Relaxed structures: amorphous Si72N16H12 at 2.440 g/cm³

A learned potential made each cell by melting and quenching, and DFT then relaxed it at 0 K.

A cell of the glass, at a fixed density (H13N17Si77), relaxed in r2SCAN+rVV10:
107
Lattice="11.7992 0 0 0 11.7992 0 0 0 11.7992" pbc="T T T"
Si 5.787 4.442 0.025
Si 11.144 4.598 0.014
Si 6.648 10.401 0.144
Si 4.391 10.88 0.226
Si 2.686 7.784 0.257
H 9.784 10.648 0.343
Si 2.582 2.527 0.371
Si 1.634 5.639 0.397
Si 9.376 6.138 0.519
Si 0.593 8.569 0.487
N 0.526 10.343 0.532
Si 10.671 2.552 1.129
Si 3.576 4.493 1.133
Si 7.338 5.388 1.439
Si 0.969 1.732 1.797
Si 6.182 7.424 1.823
Si 9.691 10.187 1.759
Si 0.694 11.234 1.97
Si 6.978 1.217 2.104
Si 9.921 7.862 2.117
Si 3.933 7.978 2.205
Si 7.478 10.707 2.286
Si 0.338 7.152 2.367
Si 3.698 10.442 2.44
Si 9.026 2.187 2.816
N 10.909 10.967 2.752
N 2 10.578 2.898
N 5.597 1.818 3.001
Si 4.057 1.015 3.226
Si 7.844 4.157 3.278
H 1.07 8.1 3.26
Si 3.749 4.326 3.474
Si 6.721 8.872 3.549
Si 2.195 2.567 3.638
H 4.567 10.34 3.725
Si 5.78 3.28 3.953
Si 11.406 5.586 3.967
Si 8.681 7.913 4.118
N 9.65 1.342 4.233
Si 10.633 11.679 4.284
Si 9.112 5.681 4.416
Si 3.694 7.809 4.592
Si 1.735 10.785 4.604
N 0.479 0.166 4.803
H 4.362 0.628 4.842
Si 0.645 3.674 5.013
H 6.708 0.147 5.069
H 2.915 11.429 5.226
Si 3.515 5.642 5.411
Si 11.659 7.449 5.447
Si 1.768 8.698 5.529
Si 5.472 9.1 5.478
N 5.91 2.644 5.592
N 10.015 10.726 5.618
Si 5.631 0.951 5.701
Si 9.738 2.278 5.734
Si 9.9 8.976 5.724
N 11.444 2.542 5.881
Si 0.605 1.145 6.209
Si 8.771 4.311 6.184
H 2.007 1.477 6.531
Si 1.724 4.778 6.676
Si 6.627 3.678 6.794
N 9.131 1.263 7.035
Si 5.198 5.499 7.027
H 9.369 8.71 7.089
H 7.443 10.633 7.081
Si 6.345 7.581 7.184
Si 10.06 11.56 7.164
Si 11.753 6.19 7.328
H 3.779 10.994 7.311
N 11.656 0.329 7.534
Si 4.762 0.243 7.704
Si 2.283 8.897 7.778
Si 9.799 5.164 8.05
H 9.63 10.639 8.218
N 7.02 2.834 8.297
Si 6.775 11.023 8.352
Si 8.416 1.791 8.522
Si 4.437 8.299 8.537
Si 1.927 3.543 8.688
Si 8.022 6.621 8.725
Si 0.369 1.036 9.037
N 0.354 2.775 9.03
Si 0.933 7.358 9.009
Si 3.399 1.614 9.09
Si 4.214 6.08 9.06
N 7.784 0.34 9.201
N 2.018 0.515 9.18
H 6.668 9.828 9.216
Si 5.727 3.123 9.428
Si 1.978 10.564 9.36
Si 10.718 3.653 9.588
N 9.508 2.4 9.745
Si 2.144 5.514 9.93
Si 6.205 6.151 10.215
N 11.219 0.347 10.33
Si 11.116 8.42 10.343
Si 3.642 9.311 10.506
Si 8.952 7.624 10.591
Si 0.072 10.584 10.67
Si 7.776 0.374 10.923
H 1.831 3.01 10.974
Si 9.933 1.28 11.054
Si 4.238 1.242 11.254
Si 6.84 8.148 11.487
Si 6.34 2.103 11.735

A cell of the glass, at a fixed density (H13N17Si78), relaxed in r2SCAN+rVV10:
108
Lattice="11.8448 0 0 0 11.8448 0 0 0 11.8448" pbc="T T T"
H 3.646 4.238 0.073
H 4.085 10.721 0.078
Si 11.236 5.489 0.154
H 5.018 7.438 0.287
N 4.45 1.675 0.627
Si 6.148 1.762 0.745
N 6.537 3.429 1.004
Si 8.154 7.423 1.254
N 2.666 8.94 1.263
Si 3.462 10.483 1.401
Si 3.337 4.524 1.496
N 2.47 6.039 1.456
Si 7.828 11.221 1.475
N 2.522 0.058 1.793
N 6.619 0.578 1.902
Si 3.42 1.561 1.968
Si 10.668 1.47 2.093
N 2.557 3.079 2.147
Si 11.597 10.071 2.068
Si 11.283 4.68 2.292
H 4.585 4.772 2.267
Si 2.792 7.547 2.315
Si 7.3 3.752 2.515
Si 7.532 9.208 2.588
Si 9.789 11.342 2.629
N 4.642 10.371 2.667
N 0.418 1.461 2.832
Si 9.521 3.294 2.844
N 4.413 7.465 2.801
Si 1.209 11.738 2.911
Si 1.039 3.083 3.006
Si 7.495 6.014 3.025
Si 5.546 11.82 3.085
Si 5.329 8.888 3.205
N 4.432 1.269 3.336
Si 0.116 8.424 3.618
N 1.784 7.859 3.701
Si 5.335 6.4 3.823
Si 10.886 6.385 3.773
N 6.439 11.493 4.513
Si 6.72 3.116 4.733
Si 7.746 10.34 4.732
Si 8.925 5.927 4.847
Si 9.777 11.359 4.896
Si 3.884 1.186 5.022
H 3.22 6.261 5.031
Si 8.958 3.606 5.109
Si 2.355 11.28 5.064
Si 4.952 4.584 5.231
Si 1.059 3.57 5.315
Si 1.99 7.064 5.251
Si 11.03 9.496 5.504
Si 6.134 0.992 5.605
Si 0.209 5.686 5.635
Si 5.379 8.24 5.552
H 9.895 8.536 5.727
Si 9.743 1.589 5.903
Si 3.235 3.219 5.861
Si 3.401 9.423 6.217
Si 7.32 8.991 6.544
Si 0.012 1.947 6.628
N 2.191 8.17 6.561
Si 4.889 6.253 6.837
Si 8.535 7.015 6.839
H 6.768 0.661 6.895
Si 1.289 0.018 7.028
Si 11.798 9.998 7.602
Si 11.243 5.862 7.795
Si 6.846 5.876 7.87
N 9.834 6.85 8.046
Si 3.57 2.772 8.133
Si 7.51 3.65 8.12
Si 1.362 8.167 8.141
Si 9.478 1.783 8.176
Si 4.216 10.262 8.321
Si 3.057 0.463 8.5
Si 11.245 3.545 8.474
Si 6.528 9.65 8.636
Si 10.249 11.37 8.625
H 6.659 0.581 8.673
N 0.711 6.597 8.691
Si 3.843 6.463 8.938
Si 1.581 3.244 9.28
Si 5.507 3.405 9.375
Si 6.881 7.5 9.548
Si 1.863 5.559 9.612
Si 3.115 8.636 9.579
Si 9.083 6.817 9.673
Si 8.401 10.543 9.715
Si 5.924 1.203 9.796
H 4.739 5.878 9.962
Si 8.444 4.56 10.12
H 4.833 0.255 10.167
Si 1.649 1.04 10.273
Si 11.518 11.647 10.549
H 8.881 9.411 10.564
Si 10.479 3.659 10.702
N 6.948 1.303 11.161
Si 8.367 0.352 11.298
Si 6.481 4.455 11.413
H 2.212 1.133 11.627
Si 10.374 1.51 11.648
H 4.012 1.915 11.591
Si 1.87 8.58 11.573
Si 6.306 6.826 11.7
Si 10.108 7.533 11.656
Si 11.595 9.527 11.661
Si 1.541 6.291 11.81

A cell of the glass, at a fixed density (H13N17Si77), relaxed in r2SCAN+rVV10:
107
Lattice="11.7992 0 0 0 11.7992 0 0 0 11.7992" pbc="T T T"
Si 8.251 4.779 0.225
Si 2.894 9.776 0.178
Si 9.268 1.125 0.267
H 8.125 11.228 0.636
Si 5.621 0.222 0.834
Si 4.595 3.343 0.79
Si 3.096 5.899 0.785
Si 10.002 3.229 0.904
Si 5.773 7.841 0.936
Si 11.154 11.731 1.049
Si 9.264 6.484 1.425
Si 6.772 3.57 1.531
Si 1.233 4.757 1.574
Si 7.864 8.445 1.734
Si 7.496 1.34 1.757
Si 3.819 0.523 2.325
Si 1.486 1.093 2.3
Si 11.333 6.134 2.42
H 10.506 9.203 2.399
Si 3.33 9.412 2.439
Si 4.064 7.162 2.514
N 0.045 0.128 2.674
H 6.583 4.448 2.732
Si 3.899 2.804 2.876
Si 11.474 8.346 3.128
N 8.529 1.179 3.21
Si 9.465 2.738 3.179
Si 1.695 3.245 3.369
Si 9.004 5.135 3.541
Si 7.119 9.728 3.616
Si 4.89 10.698 3.653
Si 1.602 9.281 3.844
N 10.676 5.512 3.959
Si 5.867 7.514 4.088
H 6.869 2.646 4.212
Si 8.493 11.586 4.285
Si 11.568 11.58 4.34
Si 5.444 2.383 4.516
N 10.044 10.78 4.558
Si 2.56 7.362 4.774
N 10.96 8.101 4.82
N 1.095 10.595 4.876
Si 10.715 2.615 5.092
N 1.293 6.192 5.061
Si 7.647 6.225 5.155
Si 11.369 6.478 5.213
H 11.66 3.725 5.299
H 3.388 4.773 5.35
N 11.578 1.153 5.392
Si 1.906 4.59 5.414
Si 5.118 0.247 5.589
Si 7.877 8.569 5.644
Si 10.105 9.369 5.634
Si 4.525 7.502 6.015
H 3.352 10.226 6.159
Si 7.362 0.219 6.37
Si 1.945 10.603 6.376
Si 5.205 3.491 6.471
Si 5.902 5.717 6.655
Si 9.279 3.166 6.798
N 10.88 6.006 6.798
H 4.724 8.742 6.803
H 7.107 8.903 6.876
N 1.895 0.42 7.025
Si 9.187 5.486 6.956
Si 0.161 0.767 7.07
Si 7.154 2.408 7.125
N 1.483 4.368 7.102
N 3.768 2.769 7.223
Si 3.535 1.03 7.256
H 1.425 9.564 7.311
Si 10.81 10.528 7.61
Si 0.292 5.399 7.89
H 3.665 7.365 8.081
Si 2.67 3.689 8.168
Si 8.66 11.208 8.201
Si 10.638 2.17 8.5
Si 7.345 5.976 8.556
N 1.189 6.648 8.65
H 4.549 8.957 8.86
N 3.49 4.927 9.045
H 2.002 2.736 9.097
Si 2.887 6.587 9.066
Si 3.987 0.224 9.405
Si 7.288 2.753 9.382
Si 5.292 10.075 9.489
Si 11.078 4.143 9.591
Si 7.568 9.766 9.577
Si 0.132 9.977 9.609
Si 8.408 7.645 9.719
Si 8.933 1.115 9.758
Si 8.761 4.517 9.774
N 5.987 5.872 9.803
Si 0.532 7.667 9.939
N 5.679 3.097 10.049
Si 4.841 4.659 10.127
Si 1.97 11.343 10.465
Si 4.92 1.747 10.939
Si 6.819 6.626 11.119
Si 10.321 7.397 11.107
Si 2.489 7.627 11.168
Si 10.698 9.761 11.586
Si 0.259 3.484 11.654
N 4.178 4.808 11.742
Si 1.009 1.245 11.786
Si 5.184 9.871 11.766
Si 8.393 9.927 11.755

A cell of the glass, at a fixed density (H13N17Si77), relaxed in r2SCAN+rVV10:
107
Lattice="11.7992 0 0 0 11.7992 0 0 0 11.7992" pbc="T T T"
Si 9.21 0.465 0.024
Si 10.6 6.598 0.174
Si 2.203 7.136 0.317
Si 1.638 9.856 0.252
Si 6.461 5.405 0.403
Si 3.811 2.354 0.49
N 2.194 5.398 0.472
Si 5.668 10.799 0.485
Si 8.362 4.147 0.692
Si 7.489 2.014 0.821
N 3.775 7.68 0.776
N 1.157 8.354 1.087
Si 7.156 9.097 1.065
H 1.414 0.946 1.631
Si 11.768 3.164 1.691
Si 10.178 4.899 1.742
Si 11.449 7.945 1.846
Si 0.931 11.348 1.809
Si 10.398 11.257 1.756
Si 4.55 0.527 1.869
Si 9.418 9.194 1.855
Si 1.745 4.646 1.983
H 9.54 2.178 2.082
H 6.411 8.543 2.237
Si 3.902 7.222 2.497
Si 3.365 3.242 2.734
Si 5.896 5.846 2.68
Si 6.311 1.769 2.816
H 8.388 7.733 2.801
N 11.638 2.428 3.33
H 6.311 10.623 3.347
N 10.099 0.029 3.367
Si 10.081 1.731 3.386
H 8.811 9.675 3.508
Si 1.981 6.201 3.688
N 2.571 2.113 3.834
Si 5.363 3.852 3.802
Si 7.766 6.818 3.843
Si 1.71 10.493 3.847
Si 3.248 0.476 3.895
Si 9.896 5.788 3.92
Si 3.542 9.046 3.868
Si 11.652 7.333 4.115
Si 9.037 10.952 4.421
Si 5.576 9.995 4.478
Si 7.575 0.966 4.637
N 8.957 2.096 4.595
Si 1.025 2.282 4.59
H 7.632 4.265 5.009
N 10.057 4.695 5.262
Si 3.566 5.268 5.264
Si 8.819 3.53 5.496
Si 6.742 8.21 5.484
N 0.928 0.988 5.753
Si 4.578 11.662 5.77
N 0.616 3.355 5.909
Si 0.628 11.109 5.895
Si 3.199 8.333 6.048
H 0.389 5.939 6.228
Si 5.556 3.487 6.271
Si 11.432 4.675 6.284
Si 4.973 6.848 6.261
Si 10.243 10.431 6.31
Si 10.967 8.188 6.375
Si 6.232 1.261 6.487
H 8.787 3.003 6.877
Si 0.373 2.021 7.016
Si 3.367 3.796 7.051
H 10.753 1.649 7.259
Si 1.284 8.24 7.332
Si 3.568 10.276 7.367
Si 7.674 8.785 7.599
Si 7.087 4.456 7.788
N 10.81 4.399 7.876
Si 1.329 10.464 8.032
Si 9.487 7.458 8.152
Si 8.816 10.791 8.167
Si 9.279 5.162 8.378
Si 5.63 6.114 8.384
Si 7.101 0.599 8.563
N 0.993 2.42 8.584
Si 3.574 5.282 8.915
H 11.512 6.819 8.988
Si 2.675 7.458 9.027
Si 11.698 3.649 9.152
Si 6.178 8.158 9.241
H 2.765 0.679 9.407
Si 7.119 2.801 9.447
Si 4.256 9.339 9.43
Si 1.775 1.622 9.929
N 0.877 4.752 9.979
Si 5.487 11.396 10.015
H 4.594 0.794 10.138
N 10.585 2.976 10.259
Si 9.061 3.829 10.321
Si 0.327 6.354 10.254
Si 9.76 10.414 10.324
Si 0.359 10.864 10.262
N 1.722 7.36 10.485
Si 9.344 8.017 10.532
N 0.507 0.768 10.748
Si 2.375 4.45 10.784
N 2.503 2.728 11.098
Si 7.149 7.483 11.19
Si 5.81 3.188 11.376
Si 11.067 1.807 11.458
Si 3.935 9.281 11.798

A cell of the glass, at a fixed density (H12N18Si77), relaxed in r2SCAN+rVV10:
107
Lattice="11.8203 0 0 0 11.8203 0 0 0 11.8203" pbc="T T T"
Si 3.652 0.857 0.054
Si 8.729 3.446 0.148
Si 0.28 11.398 0.258
Si 4.668 4.78 0.4
Si 8.21 1.218 0.639
H 1.273 2.425 0.651
Si 4.091 10.538 0.861
Si 4.768 2.54 1.057
H 3.44 6.631 1.184
Si 9.942 11.636 1.334
N 3.462 5.664 1.55
Si 6.493 5.969 1.463
Si 10.32 7.832 1.635
H 11.168 3.342 1.81
Si 1.685 5.242 1.8
Si 1.852 10.493 1.85
Si 0.764 8.42 1.876
Si 0.695 2.735 1.987
H 5.108 10.686 1.978
Si 8.412 4.81 2.052
Si 6.584 1.682 2.285
Si 9.258 9.682 2.464
N 1.808 3.805 2.757
N 5.644 6.617 2.883
Si 6.993 9.83 2.948
N 0.475 1.405 3
H 6.041 0.54 3.065
Si 4.168 5.856 3.2
Si 10.653 0.832 3.291
Si 9.887 6.188 3.258
Si 1.338 6.85 3.457
H 4.074 9.412 3.539
N 2.104 11.03 3.525
Si 7.562 3.338 3.6
N 3.045 6.893 3.945
Si 1.654 0.784 4.04
N 4.281 4.321 3.985
Si 6.319 7.786 3.995
N 3.06 1.787 4.079
Si 2.767 3.465 4.152
Si 10.669 10.562 4.3
Si 3.297 10.219 4.492
Si 9.453 2.392 4.61
Si 8.326 10.722 4.681
Si 8.332 6.999 4.792
Si 5.693 3.833 4.938
Si 11.703 5.967 5.15
N 4.261 11.432 5.255
Si 3.995 1.301 5.426
N 5.218 7.966 5.395
Si 3.536 7.541 5.472
N 5.402 2.271 5.643
N 2.66 9.045 5.65
N 1.043 0.857 5.664
N 2.111 3.674 5.756
Si 8.423 0.79 5.95
Si 10.799 3.692 6.111
Si 8.216 8.951 6.1
H 8.346 4.088 6.215
N 5.948 5.005 6.215
Si 0.076 11.311 6.245
Si 7.661 5.396 6.341
Si 0.999 2.451 6.469
Si 1.807 5.278 6.471
N 3.312 6.222 6.58
H 3.309 1.461 6.732
Si 11.429 7.728 6.67
Si 5.968 8.913 6.693
Si 5.131 11.119 6.749
Si 6.4 1.415 6.837
Si 1.344 9.335 6.793
Si 4.62 5.278 7.291
Si 10.129 0.507 7.514
H 3.961 3.969 7.536
Si 9.539 8.454 7.848
N 1.175 5.158 8.097
Si 9.955 2.843 8.179
Si 8.409 6.412 8.282
Si 0.105 6.469 8.524
Si 7.638 2.522 8.593
Si 3.906 10.985 8.675
Si 1.465 2.14 8.901
N 5.092 5.799 8.865
H 7.03 9.91 8.862
Si 2.208 9.405 8.976
Si 5.618 9.423 9.035
H 0.928 7.4 9.355
Si 1.881 4.378 9.523
Si 3.5 1.233 9.601
Si 6.61 6.11 9.665
Si 9.78 11.796 9.728
Si 10.046 5.858 9.822
Si 9.995 9.449 9.919
Si 3.833 5.54 10.068
H 6.849 11.228 10.204
Si 7.499 0.734 10.301
Si 7.03 3.919 10.393
Si 11.626 1.371 10.519
Si 3.14 7.729 10.455
Si 5.473 2.098 10.556
Si 10.597 3.671 10.604
Si 0.419 9.546 10.562
Si 5.047 8.862 11.243
Si 9.311 7.663 11.324
Si 0.635 5.12 11.491
Si 1.117 7.514 11.6
Si 6.904 7.471 11.587

A cell of the glass, at a fixed density (H13N17Si77), relaxed in r2SCAN+rVV10:
107
Lattice="11.7992 0 0 0 11.7992 0 0 0 11.7992" pbc="T T T"
Si 5.741 0.674 0.044
Si 1.898 0.211 0.219
Si 8.035 0.614 0.357
Si 11.486 0.581 0.43
Si 10.698 10.236 0.626
Si 4.397 2.383 0.772
Si 0.956 3.796 0.757
Si 5.116 4.571 0.83
Si 8.652 2.664 1.23
Si 5.115 10.347 1.19
Si 11.014 2.438 1.713
Si 0.093 8.571 1.732
Si 7.077 9.161 1.771
Si 8.773 10.707 1.792
Si 9.629 5.671 1.938
Si 2.645 7.299 1.911
N 2.47 11.696 1.875
N 1.777 8.834 2.187
Si 3.001 1.486 2.439
H 1.763 2.329 2.36
N 7.444 3.03 2.515
Si 1.456 5.278 2.557
N 4.224 7.179 2.677
N 4.299 9.962 2.732
Si 2.6 10.254 2.82
Si 4.958 5.601 2.858
H 0.114 0.108 2.956
Si 7.887 4.594 3.144
N 6.623 5.746 3.283
Si 10.457 7.548 3.304
N 6.62 8.493 3.353
Si 7.102 1.554 3.494
H 2.42 4.584 3.453
Si 4.903 8.55 3.486
N 11.575 11.182 3.586
Si 11.154 5.095 3.714
Si 9.824 11.115 3.827
Si 11.134 2.672 4.01
H 4.313 4.871 3.957
H 8.647 6.991 4.23
Si 7.191 7.09 4.178
H 2.279 7.096 4.258
H 3.581 3.374 4.507
H 8.427 4.347 4.512
N 2.274 10.439 4.534
Si 9.129 1.388 4.612
Si 3.389 1.904 4.662
Si 0.653 10.877 5.027
N 4.465 8.448 5.152
Si 9.974 9.196 5.188
Si 5.478 1.122 5.355
H 6.343 3.866 5.386
Si 1.181 1.967 5.477
Si 2.381 6.936 5.717
Si 3.269 9.604 5.736
N 6.72 6.864 5.828
N 11.596 9.585 5.767
Si 10.19 5.488 6.012
H 1.218 6.071 6.032
N 0.605 0.433 6.134
N 3.769 6.056 6.297
Si 5.1 7.252 6.31
N 2.204 8.477 6.535
Si 6.975 3.73 6.735
Si 8.545 1.904 6.783
Si 7.922 5.902 6.787
Si 4.706 11.112 6.786
Si 0.583 8.801 7.097
N 10.237 2.136 7.247
Si 1.361 3.495 7.241
Si 8.69 9.18 7.19
Si 11.285 0.742 7.442
Si 3.222 4.877 7.507
Si 10.789 3.774 7.566
Si 11.34 6.778 7.566
H 10.389 11.371 7.556
Si 6.696 10.265 7.869
Si 5.216 3.593 8.335
Si 7.447 0.593 8.396
Si 9.165 7.211 8.358
Si 3.643 0.43 8.583
Si 5.077 7.571 8.572
H 3.609 7.697 8.806
N 0.31 1.087 8.94
Si 1.859 1.946 8.937
Si 1.346 5.883 8.876
Si 0.652 9.82 9.209
Si 5.527 1.435 9.501
Si 5.721 5.527 9.459
Si 10.308 3.802 9.928
Si 6.156 9.116 9.893
Si 9.02 0.17 10.044
Si 10.253 9.98 10.134
Si 2.591 10.786 10.127
Si 10.902 1.514 10.17
Si 1.186 7.79 10.182
H 2.893 4.417 10.462
Si 9.43 7.859 10.593
Si 0.223 5.068 10.779
Si 3.911 5.431 10.891
Si 4.191 9.42 11.101
Si 2.426 2.385 11.305
Si 6.904 5.594 11.443
Si 3.044 7.452 11.464
Si 7.351 7.917 11.583
Si 8.93 4.531 11.686
Si 11.338 7.087 11.688
